Relaxed surfaces of ZnGeSb2 (Pna21)

Miller indices refer to the conventional cell with roughly a = 7.4 Å, b = 8.6 Å, c = 7.1 Å. A slab's termination, or an adsorbate's site, needn't be the most stable one. Unless it was free, the lattice is the bulk crystal's, which may come from another functional.

A (110) slab (8 Ge, 16 Sb and 8 Zn atoms), relaxed in r2SCAN+rVV10:
32
Lattice="7.0708 0 0 0 11.3235 0 0 0 25.1165" pbc="T T F"
Sb 6.362 2.434 7.487
Sb 2.796 7.534 7.836
Zn 3.79 2.553 8.066
Zn 0.304 7.433 8.517
Ge 3.37 5.01 8.616
Sb 6.091 5.025 8.761
Sb 2.58 0.382 9.177
Ge 7.019 0.714 9.525
Sb 6.135 9.437 9.744
Ge 3.461 9.213 9.838
Zn 3.462 1.933 11.143
Sb 2.629 4.418 11.085
Ge 7.039 4.355 11.147
Sb 6.059 1.975 11.637
Zn 7.018 8.579 12.118
Sb 2.584 8.407 12.252
Sb 6.119 6.143 12.865
Zn 3.483 5.971 12.998
Sb 2.523 1.251 13.48
Zn 6.997 1.293 13.974
Sb 6.165 10.132 14.032
Ge 3.504 10.195 13.969
Ge 6.996 5.337 15.278
Sb 2.6 5.113 15.373
Ge 3.484 2.512 15.592
Sb 6.115 2.844 15.94
Sb 2.556 9.525 16.356
Ge 6.905 9.54 16.5
Zn 3.839 7.117 16.6
Zn 0.254 0.674 17.05
Sb 6.332 7.016 17.281
Sb 2.827 0.793 17.629

A (010) slab (8 Ge, 16 Sb and 8 Zn atoms), relaxed in r2SCAN+rVV10:
32
Lattice="7.0708 0 0 0 7.4107 0 0 0 29.3443" pbc="T T F"
Sb 6.183 3.322 6.882
Sb 2.674 0.615 7.06
Zn 0.179 1.116 7.694
Ge 3.842 2.85 7.716
Zn 6.957 4.266 9.205
Sb 2.541 4.38 9.342
Sb 6.175 6.779 9.299
Ge 3.512 6.852 9.3
Sb 6.124 3.056 11.405
Sb 2.619 0.596 11.492
Ge 7.029 0.562 11.489
Zn 3.492 3.042 11.457
Sb 2.622 4.311 13.579
Ge 7.032 4.279 13.57
Zn 3.51 6.76 13.607
Sb 6.129 6.761 13.654
Sb 2.594 0.65 15.691
Zn 7.045 0.65 15.738
Ge 3.497 3.131 15.774
Sb 6.157 3.1 15.765
Sb 2.588 4.354 17.94
Zn 7.027 4.368 17.888
Ge 3.494 6.848 17.855
Sb 6.154 6.815 17.852
Sb 2.64 0.631 20.045
Ge 7.048 0.559 20.045
Sb 6.076 3.03 20.002
Zn 3.421 3.145 20.14
Ge 0.307 4.56 21.628
Zn 3.715 6.295 21.651
Sb 6.21 6.796 22.284
Sb 2.647 4.088 22.463

A (100) slab (8 Ge, 16 Sb and 8 Zn atoms), relaxed in r2SCAN+rVV10:
32
Lattice="7.0708 0 0 0 8.5617 0 0 0 26.6979" pbc="T T F"
Sb 6.403 5.41 6.74
Sb 6.175 1.11 7.2
Zn 4.031 5.185 7.643
Ge 3.755 0.979 7.954
Sb 2.561 7.308 8.316
Zn 6.871 3.419 8.364
Ge 6.951 7.407 8.353
Sb 2.503 3.21 8.463
Zn 3.497 7.515 10.803
Sb 6.147 3.209 10.871
Sb 6.114 7.541 10.874
Ge 3.483 3.249 10.965
Sb 2.579 1.054 12.109
Zn 7.032 1.091 12.117
Sb 2.597 5.438 12.129
Ge 7.004 5.38 12.094
Ge 3.468 1.099 14.604
Sb 6.132 1.157 14.569
Sb 6.114 5.334 14.588
Zn 3.496 5.372 14.581
Ge 7.019 7.53 15.733
Sb 2.579 3.26 15.824
Sb 2.611 7.49 15.827
Zn 7.032 3.234 15.895
Sb 6.039 7.491 18.234
Ge 3.415 3.126 18.345
Zn 3.336 7.7 18.334
Sb 6.096 3.027 18.382
Ge 0.22 5.259 18.744
Zn 0.496 0.904 19.055
Sb 2.64 5.391 19.498
Sb 2.867 1.129 19.958

A (120) slab (12 Ge, 24 Sb and 12 Zn atoms), relaxed in r2SCAN+rVV10:
48
Lattice="7.0708 0 0 0 17.1165 0 0 0 23.0117" pbc="T T F"
Sb 2.809 10.809 6.831
Sb 2.672 6.442 6.893
Sb 2.656 2.075 6.99
Sb 2.818 14.994 7.01
Zn 0.426 10.587 7.719
Ge 0.229 2.174 7.808
Ge 0.34 6.406 7.77
Zn 0.357 14.929 7.779
Zn 3.302 8.652 8.231
Zn 3.295 4.291 8.285
Sb 5.997 4.317 8.399
Sb 6.026 8.535 8.422
Ge 3.436 12.819 8.409
Sb 6.13 12.758 8.411
Sb 6.092 17.096 8.382
Ge 3.414 0.007 8.476
Sb 2.545 4.316 10.804
Sb 2.584 8.57 10.783
Zn 6.982 4.325 10.926
Ge 6.99 8.525 10.928
Ge 7.031 12.741 10.899
Sb 2.617 12.826 10.929
Zn 7.016 17.111 10.89
Sb 2.565 0.03 10.978
Sb 6.1 14.939 12.033
Sb 6.152 2.142 12.083
Ge 3.496 2.228 12.113
Ge 3.455 6.443 12.084
Zn 3.447 10.644 12.085
Zn 3.481 14.974 12.122
Sb 6.12 6.399 12.229
Sb 6.08 10.652 12.208
Ge 6.949 14.962 14.536
Ge 6.971 2.149 14.603
Sb 2.595 2.21 14.601
Sb 2.491 6.434 14.59
Sb 2.462 10.651 14.613
Sb 2.557 14.989 14.63
Zn 6.83 10.677 14.727
Zn 6.837 6.316 14.781
Zn 3.892 0.039 15.232
Ge 3.876 8.563 15.242
Ge 3.765 12.795 15.204
Zn 3.962 4.382 15.293
Sb 6.191 12.894 16.022
Sb 6.353 17.091 16.002
Sb 6.207 8.527 16.118
Sb 6.345 4.16 16.181

A (210) slab (12 Ge, 24 Sb and 12 Zn atoms), relaxed in r2SCAN+rVV10 with the first 16 atoms held:
48
Lattice="7.0708 0 0 0 18.6583 0 0 0 23.8826" pbc="T T F"
Sb 6.191 6.651 10.541
Ge 3.532 6.662 10.564
Zn 0.002 9.096 10.845
Sb 2.627 9.127 10.827
Sb 6.163 14.014 11.341
Zn 3.538 13.979 11.351
Sb 2.627 16.418 11.709
Zn 0.002 16.453 11.699
Sb 6.163 2.646 12.223
Zn 3.538 2.678 12.204
Sb 2.656 5.123 12.509
Ge 7.068 5.112 12.486
Sb 6.191 10.047 13.108
Ge 3.532 10.056 13.132
Sb 2.656 12.528 13.342
Ge 7.068 12.518 13.318
Sb 6.191 14.393 7.171
Sb 2.768 17.093 7.387
Sb 6.328 3.037 7.68
Ge 3.779 14.777 7.981
Zn 0.3 16.554 8.018
Sb 2.755 5.996 8.149
Zn 3.95 3.712 8.411
Sb 6.511 10.296 8.536
Zn 0.358 5.171 8.695
Sb 2.627 12.81 9.12
Ge 7.02 12.799 9.122
Zn 4.104 10.595 9.271
Ge 3.528 18.007 9.77
Sb 6.186 18.009 9.801
Ge 0.008 1.842 9.867
Sb 2.679 1.845 9.882
Ge 3.547 17.396 13.997
Sb 6.201 17.554 13.965
Sb 2.6 1.209 14.163
Zn 7.058 1.388 14.33
Sb 6.076 6.219 14.723
Zn 3.371 6.379 14.679
Zn 0.483 8.425 14.673
Zn 3.84 13.866 15.196
Ge 0.208 15.658 15.315
Sb 2.892 8.861 15.41
Sb 6.314 13.303 15.771
Ge 3.737 2.589 16.022
Ge 0.216 4.316 16
Sb 2.653 16.028 16.072
Sb 6.188 2.117 16.753
Sb 2.653 4.769 16.793

A (001) slab (8 Ge, 16 Sb and 8 Zn atoms), relaxed in r2SCAN+rVV10 with the first 16 atoms held:
32
Lattice="7.4107 0 0 0 8.5617 0 0 0 25.7966" pbc="T T F"
Sb 0.6 1.092 10.704
Sb 4.305 3.189 10.704
Sb 0.646 5.31 10.675
Sb 4.352 7.532 10.675
Zn 3.054 1.066 11.586
Zn 6.76 3.215 11.586
Ge 3.131 5.374 11.58
Ge 6.836 7.469 11.58
Sb 3.059 1.03 14.211
Sb 6.764 3.251 14.211
Sb 3.105 5.373 14.239
Sb 6.811 7.47 14.239
Ge 0.574 1.093 15.116
Ge 4.28 3.188 15.116
Zn 0.651 5.347 15.121
Zn 4.356 7.496 15.121
Sb 1.92 1.397 6.803
Sb 5.625 2.884 6.803
Zn 6.739 5.015 7.688
Zn 3.034 7.828 7.688
Sb 1.878 5.452 8.003
Sb 5.584 7.39 8.003
Ge 7.074 1.084 8.194
Ge 3.369 3.197 8.194
Sb 0.856 5.533 17.736
Sb 4.562 7.31 17.736
Sb 0.602 1.002 17.781
Sb 4.308 3.279 17.781
Zn 3.199 0.915 17.981
Zn 6.904 3.366 17.981
Ge 3.196 5.381 19.046
Ge 6.902 7.462 19.046

A (320) slab (20 Ge, 40 Sb and 20 Zn atoms), relaxed in r2SCAN+rVV10:
80
Lattice="7.0708 0 0 0 29.6547 0 0 0 22.9356" pbc="T T F"
Sb 6.204 0.357 6.713
Sb 6.217 8.122 6.656
Sb 2.592 3.431 6.796
Sb 2.605 10.825 7.019
Sb 2.512 17.974 7.059
Sb 2.714 25.168 7.115
Zn 3.855 1.243 7.313
Sb 6.039 15.417 7.299
Sb 6.141 22.553 7.263
Zn 0.197 2.623 7.406
Zn 3.83 8.587 7.546
Ge 0.238 10.169 7.682
Zn 0.226 24.837 7.826
Ge 0.142 17.565 8.008
Ge 3.732 22.991 8.101
Ge 3.72 16.086 8.354
Sb 6.093 4.562 8.808
Sb 2.574 29.05 8.802
Zn 6.943 7.095 9.004
Ge 6.981 29.103 9.035
Ge 3.417 4.471 9.055
Sb 2.534 6.974 9.168
Ge 3.482 26.589 9.231
Zn 3.458 11.659 9.329
Sb 6.143 26.591 9.347
Sb 6.097 11.774 9.396
Zn 7.02 14.262 9.548
Zn 3.514 18.592 9.52
Sb 2.608 21.151 9.485
Ge 7.036 21.48 9.502
Sb 2.567 14.175 9.729
Sb 6.094 19.021 9.836
Zn 3.432 0.713 10.883
Ge 6.987 3.271 10.941
Sb 6.059 0.789 11.139
Sb 2.57 3.166 11.197
Ge 3.471 8.048 11.403
Sb 6.148 7.965 11.36
Zn 3.527 22.784 11.406
Sb 2.61 25.284 11.368
Ge 7.006 10.479 11.533
Zn 7.062 25.398 11.529
Sb 2.612 10.562 11.575
Sb 6.145 22.898 11.567
Sb 6.105 15.361 11.738
Sb 2.523 17.739 11.797
Ge 3.452 15.256 11.995
Zn 6.968 17.814 12.052
Sb 2.558 29.161 13.1
Sb 6.103 4.352 13.206
Zn 3.485 4.265 13.388
Ge 3.5 26.702 13.434
Zn 7.049 29.59 13.416
Sb 2.562 6.753 13.539
Sb 6.143 27.03 13.451
Zn 6.994 6.868 13.607
Sb 2.608 21.591 13.588
Ge 7.017 21.593 13.705
Sb 6.069 11.553 13.768
Zn 3.408 11.432 13.932
Ge 6.953 14.057 13.881
Ge 3.446 19.079 13.9
Sb 2.558 13.965 14.127
Sb 6.109 19.132 14.134
Ge 0.185 2.441 14.582
Ge 0.197 25.191 14.835
Ge 3.677 0.963 14.927
Zn 3.761 23.345 15.11
Ge 3.773 8.358 15.254
Zn 0.294 9.94 15.39
Zn 3.732 15.904 15.53
Sb 2.503 3.11 15.636
Zn 0.32 17.284 15.623
Sb 2.606 25.629 15.673
Sb 6.249 23.014 15.821
Sb 6.048 0.553 15.877
Sb 6.14 7.702 15.917
Sb 6.128 15.096 16.14
Sb 2.668 18.17 16.222
Sb 2.681 10.405 16.28
